Relaxed crystal structures

BiCoMn2O6 (P-3m1), relaxed in r2SCAN+U+rVV10:
{"group": "P-3m1", "cell": {"a": 3.375, "c": 12.015}, "sites": [["Bi", "1a", 0, 0, 0], ["Co", "1b", 0, 0, 0.5], ["Mn", "2d", "1/3", "2/3", 0.2719], ["O", "2d", "1/3", "2/3", 0.1082], ["O", "2d", "1/3", "2/3", 0.425], ["O", "2d", "1/3", "2/3", 0.7331]]}

BiCoMn2O6 (Pbcm), relaxed in r2SCAN+U+rVV10:
{"group": "Pbcm", "cell": {"a": 4.852, "b": 6.89, "c": 12.77}, "sites": [["Bi", "4d", 1.0376, 0.8663, 0.75], ["Co", "4a", 0, 0.5, 0.5], ["Mn", "8e", 0.5106, 0.6646, 0.5983], ["O", "8e", 0.1608, 0.5613, 0.6318], ["O", "8e", 0.6737, 0.4145, 0.5758], ["O", "4c", 0.8101, 0.75, 0.5], ["O", "4d", 0.6559, 0.6998, 0.75]]}

BiCoMn2O6 (P21/c), relaxed in r2SCAN+U+rVV10:
{"group": "P2_1/c", "cell": {"a": 4.949, "b": 6.981, "c": 12.648, "beta": 91.12}, "sites": [["Bi", "4e", 0.0321, 0.8502, 0.7504], ["Mn", "2a", 0, 0, 0], ["Mn", "2c", 0, 0, 0.5], ["Co", "4e", 0.5062, 0.6518, 0.6083], ["Mn", "4e", 0.5081, 0.6635, 0.9066], ["O", "4e", 0.1369, 0.5565, 0.6356], ["O", "4e", 0.164, 0.5531, 0.8684], ["O", "4e", 0.6796, 0.4034, 0.5661], ["O", "4e", 0.6811, 0.4198, 0.9269], ["O", "4e", 0.8212, 0.7513, 0.4968], ["O", "4e", 0.651, 0.7032, 0.7542]]}

BiCoMn2O6 (P21/c), relaxed in r2SCAN+U+rVV10:
{"group": "P2_1/a", "cell": {"a": 10.77, "b": 11.259, "c": 8.73, "beta": 122.24}, "sites": [["Bi", "4e", 0.7535, 0.6653, 0.8726], ["Bi", "4e", 0.7292, 0.6693, 0.2644], ["Mn", "4e", 0.4208, 0.0962, 0.3674], ["Mn", "4e", 0.4187, 0.0886, 0.6938], ["Co", "4e", 0.4126, 0.0993, 0.0256], ["Mn", "4e", 0.4422, 0.6172, 0.374], ["Mn", "4e", 0.4233, 0.6214, 0.6951], ["Co", "4e", 0.4093, 0.5863, 0.0249], ["O", "4e", 0.2171, 0.1479, 0.2354], ["O", "4e", 0.2099, 0.1476, 0.5618], ["O", "4e", 0.199, 0.1527, 0.8719], ["O", "4e", 0.1186, 0.4762, 0.1752], ["O", "4e", 0.1124, 0.4768, 0.4929], ["O", "4e", 0.1137, 0.4744, 0.8112], ["O", "4e", 0.533, 0.8048, 0.4392], ["O", "4e", 0.5445, 0.7936, 0.7606], ["O", "4e", 0.5357, 0.7982, 0.1283], ["O", "4e", 0.4327, 0.4175, 0.3685], ["O", "4e", 0.423, 0.4283, 0.6963], ["O", "4e", 0.4245, 0.4069, 0.0407]]}

BiCoMn2O6 (P2/c), relaxed in r2SCAN+U+rVV10:
{"group": "P2/c", "cell": {"a": 7.376, "b": 7.802, "c": 10.436, "beta": 134.94}, "sites": [["Bi", "2e", 0, 0.2274, 0.25], ["Bi", "2e", 0, 0.7122, 0.25], ["Co", "2b", 0.5, 0.5, 0], ["Co", "2f", 0.5, 0.2498, 0.25], ["Mn", "2a", 0, 0, 0], ["Mn", "2c", 0, 0.5, 0], ["Mn", "2d", 0.5, 0, 0], ["Mn", "2f", 0.5, 0.7461, 0.25], ["O", "4g", 0.1326, 0.2641, 0.56], ["O", "4g", 0.182, 0.4678, 0.2434], ["O", "4g", 0.1959, 0.0358, 0.9462], ["O", "4g", 0.2844, 0.4162, 0.0456], ["O", "4g", 0.2965, 0.0787, 0.2539], ["O", "4g", 0.4909, 0.2337, 0.9304]]}

BiCoMn2O6 (Pca21), relaxed in r2SCAN+U+rVV10:
{"group": "Pca2_1", "cell": {"a": 6.98, "b": 4.954, "c": 12.64}, "sites": [["Bi", "4a", 0.8491, 0.0331, 0.749], ["Mn", "4a", 0.5044, -0.0069, 0.5016], ["Co", "4a", 0.6557, 0.5052, 0.6105], ["Mn", "4a", 0.6574, 0.5075, 0.908], ["O", "4a", 0.5581, 0.1357, 0.636], ["O", "4a", 0.5511, 0.1682, 0.8676], ["O", "4a", 0.4131, 0.683, 0.5676], ["O", "4a", 0.408, 0.6778, 0.929], ["O", "4a", 0.7604, 0.8194, 0.4965], ["O", "4a", 0.7004, 0.6528, 0.7546]]}

BiCoMn2O6 (Pc), relaxed in r2SCAN+U+rVV10:
{"group": "Pc", "cell": {"a": 7.325, "b": 7.68, "c": 10.522, "beta": 133.71}, "sites": [["Bi", "2a", 0, 0.2224, 0], ["Bi", "2a", 0.0212, 0.2687, 0.5288], ["Co", "2a", 0.0497, 0.4895, 0.2789], ["Co", "2a", 0.5171, 0.0032, 0.7721], ["Mn", "2a", 0.0257, 0.0157, 0.2718], ["Mn", "2a", 0.5094, 0.2649, 0.0378], ["Mn", "2a", 0.5403, 0.2412, 0.5283], ["Mn", "2a", 0.5423, 0.4951, 0.2777], ["O", "2a", 0.178, 0.2419, 0.3542], ["O", "2a", 0.1874, 0.0213, 0.6959], ["O", "2a", 0.2883, 0.4191, 0.0376], ["O", "2a", 0.3138, 0.0678, 0.0025], ["O", "2a", 0.3413, 0.4202, 0.812], ["O", "2a", 0.5513, 0.2674, 0.7165], ["O", "2a", 0.5562, 0.2556, 0.3542], ["O", "2a", 0.7293, 0.111, 0.0406], ["O", "2a", 0.7519, 0.4186, 0.2384], ["O", "2a", 0.8362, 0.4688, 0.0146], ["O", "2a", 0.8391, 0.0372, 0.3335], ["O", "2a", 0.9038, 0.2254, 0.7014]]}

BiCoMn2O6 (P21/m), relaxed in r2SCAN+U+rVV10:
{"group": "P2_1/m", "cell": {"a": 6.979, "b": 12.626, "c": 4.957, "beta": 90.18}, "sites": [["Bi", "2e", 0.8433, 0.75, 0.0207], ["Bi", "2e", 0.351, 0.75, 0.9599], ["Mn", "2a", 0, 0, 0], ["Mn", "2b", 0.5, 0, 0], ["Co", "4f", 0.6513, 0.6042, 0.4994], ["Mn", "4f", 0.1623, 0.596, 0.4871], ["O", "4f", 0.5604, 0.6365, 0.1257], ["O", "4f", 0.0484, 0.6306, 0.8244], ["O", "4f", 0.402, 0.5633, 0.6755], ["O", "4f", 0.9199, 0.5753, 0.3117], ["O", "4f", 0.7503, 0.4935, 0.8223], ["O", "2e", 0.6941, 0.75, 0.6426], ["O", "2e", 0.2112, 0.75, 0.3454]]}

BiCoMn2O6 (Pmc21), relaxed in r2SCAN+U+rVV10:
{"group": "Pmc2_1", "cell": {"a": 12.465, "b": 4.989, "c": 7.06}, "sites": [["Bi", "2b", 0.5, 0.0268, 0.849], ["Bi", "2a", 0, 0.975, 0.17], ["Mn", "4c", 0.2464, 0.9899, 0.509], ["Co", "4c", 0.356, 0.4966, 0.655], ["Mn", "4c", 0.1552, 0.495, 0.351], ["O", "4c", 0.3827, 0.1278, 0.5591], ["O", "4c", 0.1102, 0.8332, 0.4537], ["O", "4c", 0.3064, 0.6681, 0.4141], ["O", "4c", 0.1719, 0.3181, 0.599], ["O", "4c", 0.2364, 0.8185, 0.7647], ["O", "2b", 0.5, 0.6451, 0.7147], ["O", "2a", 0, 0.3673, 0.3158]]}

BiCoMn2O6 (C2221), relaxed in r2SCAN+U+rVV10:
{"group": "C222_1", "cell": {"a": 9.886, "b": 12.654, "c": 7.302}, "sites": [["Bi", "4b", 0, 0.1363, 0.25], ["Bi", "4b", 0, 0.8613, 0.25], ["Co", "4a", 0.2659, 0, 0], ["Co", "4b", 0, 0.6147, 0.25], ["Mn", "4a", 0.697, 0, 0], ["Mn", "4b", 0, 0.3864, 0.25], ["Mn", "8c", 0.2408, 0.2633, 0.0008], ["O", "8c", 0.0677, 0.3833, 0.0003], ["O", "8c", 0.1242, 0.2777, 0.2971], ["O", "8c", 0.1272, 0.2765, 0.7101], ["O", "8c", 0.126, 0.4993, 0.2844], ["O", "8c", 0.1501, 0.1312, 0.002], ["O", "8c", 0.167, 0.1067, 0.4984]]}
